Relaxed point defects in GeCd14Te16 (Pmm2)

Each is one defect in a periodic cell, named by the atoms that it adds and removes. Nearby atoms may have rearranged, and its site needn't be the most stable one. Unless it was free, the lattice is the bulk crystal's, which may come from another functional.

One interstitial Ag atom (AgCd28Ge2Te32, net moment 0.8 μB), relaxed in r2SCAN+rVV10 with the lattice free:
63
Lattice="9.1908 9.1691 -0.0057 -9.1903 9.1688 0.0057 -0.0086 -27.5069 12.8436" pbc="T T T"
Cd 4.599 4.521 0.1
Cd -4.592 4.553 0.106
Ge -4.591 9.122 0.076
Ag -0.024 9.122 0.05
Ge 4.596 9.122 0.055
Te -2.235 -0.047 1.346
Te 2.303 -0.046 1.318
Te -2.382 9.123 1.531
Te -6.951 4.548 1.573
Te -2.232 4.525 1.571
Te 2.239 4.527 1.568
Te 6.959 4.55 1.565
Te 2.305 9.123 1.562
Cd 2.348 -2.271 3.107
Cd -2.346 -2.248 3.101
Cd -2.346 2.154 3.102
Cd 2.349 2.178 3.108
Cd -6.858 2.267 3.205
Cd 6.827 2.294 3.203
Cd -2.362 6.782 3.208
Cd 2.331 6.809 3.197
Te 0.005 -2.317 4.715
Te 0.005 2.223 4.715
Te -0.016 -6.941 4.776
Te -4.57 -2.358 4.82
Te 4.56 -2.348 4.837
Te -4.57 2.263 4.822
Te 4.56 2.253 4.839
Te -0.016 6.847 4.776
Cd -0.016 -9.216 6.446
Cd -0.004 -4.605 6.402
Cd -4.617 -0.048 6.409
Cd 0.014 -0.047 6.376
Cd -0.004 4.511 6.403
Cd -4.579 -9.217 6.455
Cd -4.601 -4.623 6.488
Cd 4.59 -4.639 6.482
Te -6.899 -9.216 8.035
Te 2.301 -9.216 8.039
Te 6.895 -9.216 7.991
Te -2.294 -13.784 8.1
Te 2.287 -13.752 8.1
Te -2.301 -9.216 8.073
Te 2.287 -4.679 8.1
Te -2.294 -4.647 8.1
Cd -2.206 -16.132 9.661
Cd 2.24 -16.101 9.667
Cd -6.952 -11.5 9.674
Cd 2.08 -11.454 9.748
Cd 6.986 -11.468 9.656
Cd 2.081 -6.977 9.746
Cd -2.112 -11.487 9.757
Cd -2.113 -6.945 9.756
Te 0.007 -20.643 11.318
Te -4.599 -16.237 11.326
Te 0.007 -16.128 11.316
Te 4.61 -16.12 11.281
Te -4.581 -11.481 11.287
Te 4.592 -11.363 11.321
Te -0.009 -11.168 11.512
Te -0.008 -7.265 11.51
Cd -0.005 -23.089 12.624
Cd -0.005 -13.683 12.623
